Relaxed crystal structures

Cu3VTe4 (P-43m), relaxed in r2SCANh:
{"group": "P-43m", "cell": {"a": 5.916}, "sites": [["V", "1a", 0, 0, 0], ["Cu", "3d", 0.5, 0, 0], ["Te", "4e", 0.2484, 0.2484, 0.2484]]}

CsThCuPo3 (Cmcm), relaxed in r2SCAN+rVV10:
{"group": "Cmcm", "cell": {"a": 4.518, "b": 17.057, "c": 11.835}, "sites": [["Th", "4a", 0, 0, 0], ["Cu", "4c", 0, 0.4677, 0.25], ["Cs", "4c", 0, 0.7441, 0.25], ["Po", "4c", 0, 0.0635, 0.25], ["Po", "8f", 0, 0.3736, 0.063]]}

KThCuPo3 (Cmcm), relaxed in r2SCAN+rVV10:
{"group": "Cmcm", "cell": {"a": 4.491, "b": 15.651, "c": 11.787}, "sites": [["Th", "4a", 0, 0, 0], ["Cu", "4c", 0, 0.4693, 0.25], ["K", "4c", 0, 0.7505, 0.25], ["Po", "4c", 0, 0.0746, 0.25], ["Po", "8f", 0, 0.3627, 0.0665]]}

CsThCuPo3 (P21/m), relaxed in r2SCAN+rVV10:
{"group": "P2_1/m", "cell": {"a": 10.249, "b": 4.549, "c": 12.036, "beta": 122.4}, "sites": [["Th", "2e", 0.9636, 0.25, 0.1575], ["Cu", "2e", 0.029, 0.25, 0.6296], ["Cs", "2e", 0.5471, 0.25, 0.2714], ["Po", "2e", 0.806, 0.25, 0.8366], ["Po", "2e", 0.1477, 0.25, 0.4626], ["Po", "2e", 0.2757, 0.25, 0.8781]]}

CsThCuPo3 (Pnma), relaxed in r2SCAN+rVV10:
{"group": "Pnma", "cell": {"a": 14.102, "b": 4.545, "c": 13.87}, "sites": [["Th", "4c", 0.4728, 0.25, 0.3371], ["Cs", "4c", 0.3175, 0.25, 0.0224], ["Cu", "4c", 0.174, 0.25, 0.7596], ["Po", "4c", 0.2411, 0.25, 0.3018], ["Po", "4c", 0.3961, 0.25, 0.5603], ["Po", "4c", 0.0097, 0.25, 0.6719]]}
